Relaxed structures from a DFT study of one Ar atom in hydrogenated amorphous silicon nitride (SiN:H) with 20% H (modelled as Si44N62H26)

They can include metastable forms, forms that only their symmetry keeps from distorting, and reference structures, such as a clean host or a free molecule. Many lattices were held, and may come from another functional. Learned potentials proposed many of the starting structures, and made any amorphous part.

A cell of the film with one added Ar (1 Ar, 26 H, 62 N and 44 Si atoms), relaxed in r2SCAN+rVV10:
133
Lattice="11.0636 -0.2972 -0.3035 -0.2843 11.68 0.162 -0.305 0.1654 11.3436" pbc="T T T"
N 9.341 0.932 0.161
Si 2.922 8.095 0.376
N 4.601 8.727 0.384
N 6.304 4.747 0.589
N 1.025 0.401 0.708
N 1.395 5.24 0.726
N 6.463 0.119 0.807
Si 4.861 1.003 0.914
N 10.384 3.436 0.983
Si 0.958 3.626 0.989
Si 1.731 10.703 1.012
Si 6.761 3.104 1.125
H 9.927 4.33 1.112
H 5.555 5.141 1.165
Si 10.513 8.125 1.225
H 9.16 8.662 1.424
Si 9.584 2.042 1.468
N 3.331 11.519 1.471
H 7.074 9.112 1.668
H 8.984 10.579 1.826
N 2.355 7.457 1.98
N 0.56 9.682 1.996
N 5.497 2.283 2.053
N 1.94 2.716 2.117
N 8.169 2.753 2.127
N 10.64 6.643 2.092
Si 4.939 8.766 2.113
Si 1.151 6.185 2.157
Si 1.194 1.162 2.297
N 6.457 9.42 2.435
H 7.732 5.386 2.499
Si 6.796 11.116 2.47
N 8.46 11.127 2.506
N 10.693 1.229 2.579
H 4.968 7.357 2.587
H 3.761 4.287 3.206
N 3.711 9.501 3.188
Si 3.271 11.202 3.154
N 8.387 5.22 3.268
H 7.835 8.199 3.258
Si 2.41 3.716 3.436
Si 9.508 6.499 3.44
Si 9.823 0.101 3.487
N 1.276 5.052 3.51
N 1.593 11.558 3.489
Si 2.65 8.174 3.576
Si 0.603 10.141 3.64
Si 5.83 1.743 3.697
Si 8.47 3.552 3.706
N 6.749 0.255 3.781
N 4.278 0.757 3.845
N 8.686 7.952 3.775
N 10.292 10.344 4.148
H 3.28 7.154 4.437
N 1.246 8.761 4.445
N 7.207 2.802 4.589
N 10.028 3.463 4.585
N 10.552 6.231 4.769
Si 9.141 9.222 4.814
N 9.221 0.784 4.945
N 2.369 2.751 4.872
Si 0.224 5.009 4.932
Si 3.569 1.531 5.133
Si 7.681 -0.01 5.235
H 6.905 9.417 5.239
H 4.847 3.481 5.29
N 5.018 2.477 5.38
N 7.733 9.986 5.419
Si 9.978 2.147 5.745
Si 0.31 7.914 5.667
Ar 6.252 6.308 6.098
N 10.132 8.599 6.061
Si 6.612 2.358 6.166
N 1.259 4.842 6.314
Si 1.835 3.249 6.446
H -0.089 11.542 6.466
N 3.288 0.628 6.551
N 6.856 0.631 6.65
H 2.553 11.395 6.7
H 9.024 2.45 6.846
H 1.821 9.988 6.849
N 0.468 2.286 6.872
N 1.377 7.508 6.897
H 6.801 3.303 7.269
N 3.264 3.18 7.472
Si 10.158 9.566 7.486
N -0.243 11.426 7.468
Si 1.561 5.976 7.566
H 7.864 9.184 7.639
Si 1.699 8.897 7.827
Si 3.525 1.505 7.987
N 3.266 5.983 8.04
Si 0.55 1.142 8.182
N 8.609 9.526 8.24
H 4.726 9.739 8.242
Si 6.319 0.062 8.329
N 5.16 1.387 8.646
Si 3.692 4.429 8.59
N 3.171 8.719 8.645
H 9.512 1.063 8.747
N 0.313 9.179 8.796
N 5.426 10.101 8.892
N 2.124 1.33 9.023
N 10.466 1.107 9.118
N 0.676 5.754 9.054
H -0.222 6.233 9.086
Si 3.65 7.171 9.229
N 5.274 4.251 9.253
H 3.144 9.429 9.39
N 7.598 0.031 9.53
N 5.293 7.152 9.79
Si 8.223 10.159 9.776
Si 5.334 2.619 9.906
N 2.672 4.211 9.938
H 7.448 5.657 9.89
H 0.141 2.951 10.218
Si 6.018 5.538 10.235
Si 2.378 2.54 10.318
Si 5.535 8.883 10.321
Si 0.036 9.417 10.43
Si 1.701 5.544 10.464
N 9.835 10.357 10.455
N 2.637 6.969 10.612
Si 10.408 0.362 10.702
H 10.571 6.839 10.744
N 7.183 9.136 10.751
N 3.975 2.127 10.933
N 6.724 2.508 10.884
N 10.369 7.814 10.924
Si 7.394 0.904 11.025
N 0.835 2.871 10.966
H 7.681 8.316 11.102
N 1.647 9.677 11.139

A cell of the film with one added Ar (1 Ar, 26 H, 62 N and 44 Si atoms), relaxed in r2SCAN+rVV10:
133
Lattice="11.0636 -0.2972 -0.3035 -0.2843 11.68 0.162 -0.305 0.1654 11.3436" pbc="T T T"
N 9.343 0.938 0.155
Si 2.921 8.097 0.38
N 4.596 8.738 0.39
N 6.271 4.743 0.615
N 1.024 0.399 0.706
N 1.396 5.239 0.722
N 6.46 0.113 0.804
Si 4.859 1 0.912
N 10.397 3.434 1.01
Si 0.964 3.624 0.989
Si 1.729 10.7 1.01
Si 6.753 3.102 1.134
H 9.921 4.325 1.059
H 5.506 5.105 1.19
Si 10.508 8.119 1.222
H 9.155 8.653 1.421
Si 9.585 2.04 1.469
N 3.328 11.517 1.47
H 7.073 9.102 1.672
H 8.979 10.565 1.816
N 2.352 7.455 1.98
N 0.555 9.678 1.991
N 5.492 2.274 2.056
N 1.942 2.713 2.118
N 8.168 2.752 2.124
N 10.637 6.636 2.091
Si 4.937 8.764 2.116
Si 1.15 6.182 2.157
Si 1.194 1.159 2.295
N 6.456 9.414 2.437
H 7.704 5.389 2.529
Si 6.795 11.109 2.466
N 8.458 11.12 2.494
N 10.693 1.223 2.575
H 4.965 7.353 2.585
H 3.763 4.283 3.205
N 3.709 9.498 3.19
Si 3.268 11.197 3.153
N 8.379 5.217 3.28
H 7.831 8.191 3.259
Si 2.412 3.715 3.437
Si 9.505 6.492 3.441
Si 9.822 0.089 3.475
N 1.28 5.051 3.511
N 1.59 11.552 3.484
Si 2.649 8.17 3.577
Si 0.601 10.135 3.634
Si 5.829 1.733 3.697
Si 8.474 3.547 3.705
N 6.749 0.246 3.778
N 4.276 0.748 3.847
N 8.684 7.948 3.772
N 10.289 10.335 4.14
H 3.281 7.152 4.439
N 1.245 8.758 4.441
N 7.213 2.791 4.584
N 10.033 3.458 4.584
N 10.553 6.227 4.769
Si 9.139 9.216 4.811
N 9.223 0.772 4.932
N 2.37 2.751 4.873
Si 0.227 5.006 4.933
Si 3.571 1.532 5.131
Si 7.682 -0.014 5.23
H 6.903 9.413 5.234
H 4.866 3.481 5.264
N 5.024 2.475 5.366
N 7.732 9.98 5.418
Si 9.983 2.132 5.733
Si 0.309 7.913 5.664
N 10.13 8.596 6.059
Si 6.617 2.354 6.16
N 1.265 4.844 6.315
Si 1.841 3.252 6.448
H -0.08 11.535 6.456
N 3.297 0.632 6.553
N 6.858 0.63 6.648
H 2.578 11.392 6.704
H 9.01 2.404 6.816
H 1.818 9.997 6.848
N 0.471 2.288 6.874
N 1.383 7.515 6.89
H 6.791 3.311 7.253
N 3.276 3.187 7.468
Si 10.156 9.568 7.481
N -0.24 11.425 7.457
Si 1.58 5.985 7.559
H 7.861 9.199 7.634
Si 1.695 8.904 7.823
Si 3.536 1.513 7.985
N 3.285 5.993 8.032
Si 0.561 1.134 8.177
N 8.607 9.53 8.239
Si 6.321 0.069 8.33
H 4.711 9.756 8.251
N 5.169 1.401 8.646
Si 3.705 4.439 8.586
N 3.162 8.729 8.649
H 9.528 1.033 8.743
N 0.308 9.181 8.794
N 5.418 10.113 8.897
N 2.133 1.334 9.018
Ar 9.032 3.964 8.976
N 10.481 1.077 9.118
N 0.7 5.793 9.05
H -0.157 6.34 9.085
Si 3.647 7.182 9.229
N 5.283 4.268 9.267
H 3.122 9.432 9.402
N 7.6 0.035 9.529
N 5.28 7.17 9.799
Si 8.219 10.158 9.778
Si 5.337 2.629 9.912
N 2.671 4.216 9.925
H 7.421 5.751 9.979
H 0.139 2.926 10.221
Si 2.381 2.545 10.31
Si 5.994 5.564 10.271
Si 5.525 8.896 10.326
Si 0.032 9.411 10.43
Si 1.708 5.55 10.463
N 9.828 10.344 10.466
N 2.646 6.971 10.619
Si 10.406 0.349 10.705
H 10.572 6.828 10.748
N 7.176 9.141 10.752
N 3.975 2.133 10.934
N 6.72 2.508 10.896
N 10.368 7.804 10.922
Si 7.392 0.905 11.027
N 0.842 2.873 10.963
H 7.669 8.315 11.095
N 1.644 9.674 11.137

A cell of the film with one added Ar (1 Ar, 26 H, 62 N and 44 Si atoms), relaxed in r2SCAN+rVV10:
133
Lattice="11.0636 -0.2972 -0.3035 -0.2843 11.68 0.162 -0.305 0.1654 11.3436" pbc="T T T"
N 9.342 0.932 0.132
Si 2.923 8.096 0.348
N 4.603 8.726 0.356
N 6.308 4.748 0.559
N 1.027 0.402 0.679
N 1.395 5.241 0.697
N 6.464 0.12 0.779
Si 4.862 1.003 0.885
N 10.386 3.436 0.954
Si 0.959 3.626 0.961
Si 1.732 10.703 0.983
Si 6.763 3.105 1.096
H 9.928 4.33 1.082
H 5.561 5.146 1.135
Si 10.513 8.126 1.196
Si 9.585 2.042 1.439
H 9.16 8.664 1.394
N 3.332 11.52 1.443
H 7.075 9.112 1.641
H 8.985 10.578 1.799
N 5.498 2.285 2.023
N 2.356 7.457 1.951
N 0.56 9.683 1.968
N 1.941 2.717 2.088
N 8.17 2.753 2.098
Si 1.152 6.186 2.128
N 10.64 6.643 2.062
Si 4.94 8.766 2.086
Si 1.195 1.162 2.268
N 6.458 9.421 2.407
Si 6.797 11.117 2.442
N 10.694 1.23 2.55
H 7.73 5.387 2.471
N 8.46 11.127 2.479
H 4.971 7.356 2.561
Si 3.272 11.202 3.125
H 3.762 4.289 3.178
N 8.388 5.221 3.238
H 7.836 8.2 3.229
N 3.711 9.502 3.16
Si 2.411 3.718 3.408
Si 9.509 6.5 3.411
Si 9.824 0.101 3.458
N 1.276 5.053 3.481
Si 2.651 8.174 3.549
N 1.594 11.558 3.46
Si 0.604 10.142 3.611
Si 5.831 1.744 3.668
Si 8.472 3.553 3.677
N 8.69 7.956 3.741
N 6.749 0.256 3.753
N 4.278 0.758 3.816
N 10.294 10.345 4.12
H 3.282 7.155 4.41
N 1.247 8.761 4.417
N 7.21 2.803 4.561
N 10.029 3.464 4.557
N 10.552 6.231 4.74
N 2.369 2.753 4.843
Si 9.142 9.223 4.785
N 9.222 0.785 4.916
Si 0.224 5.01 4.903
Si 3.57 1.534 5.104
Si 7.682 -0.009 5.206
H 6.905 9.417 5.213
N 5.021 2.479 5.348
H 4.854 3.485 5.255
N 7.734 9.987 5.391
Si 0.309 7.915 5.639
Si 9.978 2.148 5.716
N 10.13 8.598 6.032
Si 6.614 2.358 6.137
Ar 6.412 6.47 6.16
N 1.26 4.842 6.285
Si 1.836 3.25 6.417
H -0.089 11.541 6.438
N 3.29 0.629 6.521
N 6.858 0.633 6.622
H 2.564 11.393 6.668
N 0.468 2.286 6.843
H 9.024 2.45 6.816
H 1.822 9.991 6.822
N 1.377 7.509 6.869
H 6.801 3.309 7.236
N 3.265 3.18 7.442
N -0.245 11.426 7.44
Si 1.562 5.977 7.537
Si 10.158 9.566 7.457
H 7.863 9.179 7.614
Si 1.7 8.898 7.798
Si 3.526 1.505 7.957
N 3.267 5.983 8.011
Si 0.55 1.142 8.152
N 8.608 9.524 8.212
H 4.731 9.735 8.21
Si 6.32 0.062 8.3
N 5.161 1.387 8.616
Si 3.692 4.429 8.56
N 3.172 8.719 8.616
H 9.512 1.062 8.718
N 0.313 9.179 8.768
N 5.429 10.099 8.862
N 2.124 1.331 8.994
N 0.677 5.756 9.026
N 10.466 1.107 9.089
H -0.216 6.244 9.059
N 5.274 4.251 9.224
Si 3.651 7.171 9.201
H 3.148 9.43 9.36
N 7.598 0.031 9.502
Si 8.223 10.159 9.748
N 5.293 7.152 9.762
Si 5.334 2.618 9.877
N 2.671 4.211 9.908
H 7.449 5.658 9.854
H 0.144 2.96 10.188
Si 6.019 5.538 10.204
Si 2.378 2.54 10.289
Si 5.536 8.882 10.293
Si 1.701 5.544 10.436
Si 0.038 9.418 10.401
N 9.836 10.357 10.426
N 2.638 6.97 10.584
Si 10.409 0.363 10.673
H 10.571 6.839 10.716
N 7.184 9.135 10.723
N 3.975 2.129 10.905
N 6.725 2.508 10.855
N 0.836 2.87 10.938
N 10.37 7.815 10.895
Si 7.394 0.904 10.996
H 7.682 8.316 11.075
N 1.649 9.677 11.111

A cell of the film with one added Ar (1 Ar, 26 H, 62 N and 44 Si atoms), relaxed in r2SCAN+rVV10:
133
Lattice="11.0636 -0.2972 -0.3035 -0.2843 11.68 0.162 -0.305 0.1654 11.3436" pbc="T T T"
N 9.341 0.95 0.158
Si 2.922 8.086 0.378
N 4.604 8.722 0.377
N 6.076 4.598 0.515
N 1.03 0.396 0.714
N 1.378 5.239 0.724
N 6.467 0.112 0.795
Si 4.857 0.982 0.91
H 9.893 4.29 0.88
Si 0.963 3.621 1.003
Si 1.74 10.697 1.013
Si 6.716 3.079 1.123
N 10.408 3.443 1.08
H 5.353 5.008 1.108
Ar 7.571 6.784 1.207
Si 10.532 8.137 1.265
Si 9.573 2.045 1.485
H 9.228 8.763 1.484
N 3.331 11.505 1.479
H 7.06 9.153 1.633
H 8.986 10.61 1.809
N 2.349 7.446 1.982
N 0.605 9.678 2.015
N 5.481 2.242 2.063
N 1.946 2.711 2.12
N 8.152 2.784 2.121
N 10.622 6.634 2.122
Si 4.941 8.772 2.106
Si 1.139 6.177 2.167
Si 1.195 1.158 2.304
N 6.46 9.43 2.423
Si 6.797 11.122 2.466
N 8.46 11.143 2.5
N 10.693 1.225 2.58
H 4.965 7.364 2.588
H 3.772 4.272 3.214
N 3.715 9.494 3.191
Si 3.27 11.193 3.164
H 7.866 8.239 3.26
Si 2.417 3.711 3.442
H 7.375 5.578 3.422
Si 9.825 0.097 3.488
N 1.293 5.052 3.519
N 8.327 5.234 3.511
Si 9.499 6.49 3.495
N 1.597 11.569 3.508
Si 2.655 8.168 3.576
Si 5.82 1.719 3.707
Si 8.459 3.539 3.728
Si 0.619 10.147 3.655
N 6.749 0.241 3.783
N 8.68 7.95 3.811
N 4.28 0.736 3.865
N 10.293 10.339 4.143
H 3.286 7.146 4.436
N 1.264 8.768 4.459
N 7.192 2.78 4.592
N 10.051 3.441 4.562
N 10.588 6.232 4.786
Si 9.153 9.223 4.832
N 9.22 0.779 4.945
N 2.364 2.742 4.871
Si 0.235 5.001 4.935
Si 3.559 1.518 5.141
Si 7.681 -0.014 5.235
H 6.916 9.412 5.232
H 4.831 3.471 5.3
N 5.005 2.467 5.39
N 7.739 9.985 5.425
Si 9.982 2.144 5.737
Si 0.332 7.918 5.677
N 10.15 8.6 6.069
Si 6.6 2.347 6.171
N 1.261 4.833 6.32
Si 1.828 3.238 6.444
H -0.067 11.541 6.475
N 3.27 0.614 6.556
N 6.849 0.626 6.645
H 2.543 11.378 6.704
H 9.024 2.461 6.83
N 0.463 2.279 6.87
N 1.387 7.506 6.913
H 1.815 9.983 6.873
H 6.8 3.301 7.263
N 3.244 3.163 7.469
Si 10.171 9.568 7.49
N -0.226 11.422 7.475
Si 1.557 5.969 7.57
H 7.87 9.215 7.616
Si 1.696 8.89 7.849
Si 3.51 1.492 7.989
N 3.26 5.972 8.042
Si 0.545 1.144 8.185
N 8.615 9.551 8.22
H 4.69 9.768 8.236
Si 6.308 0.067 8.318
N 5.145 1.378 8.639
Si 3.674 4.411 8.577
N 3.168 8.715 8.663
H 9.504 1.093 8.751
N 0.304 9.164 8.813
N 5.411 10.109 8.875
N 2.113 1.324 9.031
N 10.461 1.124 9.116
N 0.67 5.745 9.058
H -0.22 6.236 9.093
N 5.263 4.22 9.195
Si 3.647 7.161 9.229
H 3.134 9.415 9.418
N 7.599 0.064 9.503
Si 8.228 10.206 9.742
N 5.29 7.136 9.78
Si 5.321 2.608 9.901
N 2.668 4.202 9.941
H 7.401 5.588 9.965
H 0.145 2.967 10.217
Si 5.951 5.486 10.222
Si 2.373 2.531 10.325
Si 5.539 8.887 10.292
Si 0.024 9.424 10.444
N 9.835 10.379 10.444
Si 1.697 5.537 10.467
N 2.637 6.958 10.616
Si 10.415 0.38 10.705
N 7.188 9.185 10.693
H 10.565 6.858 10.775
N 3.967 2.106 10.931
N 6.716 2.499 10.876
Si 7.395 0.909 11.012
N 0.828 2.867 10.975
N 10.347 7.83 10.956
H 7.726 8.37 10.97
N 1.645 9.669 11.14
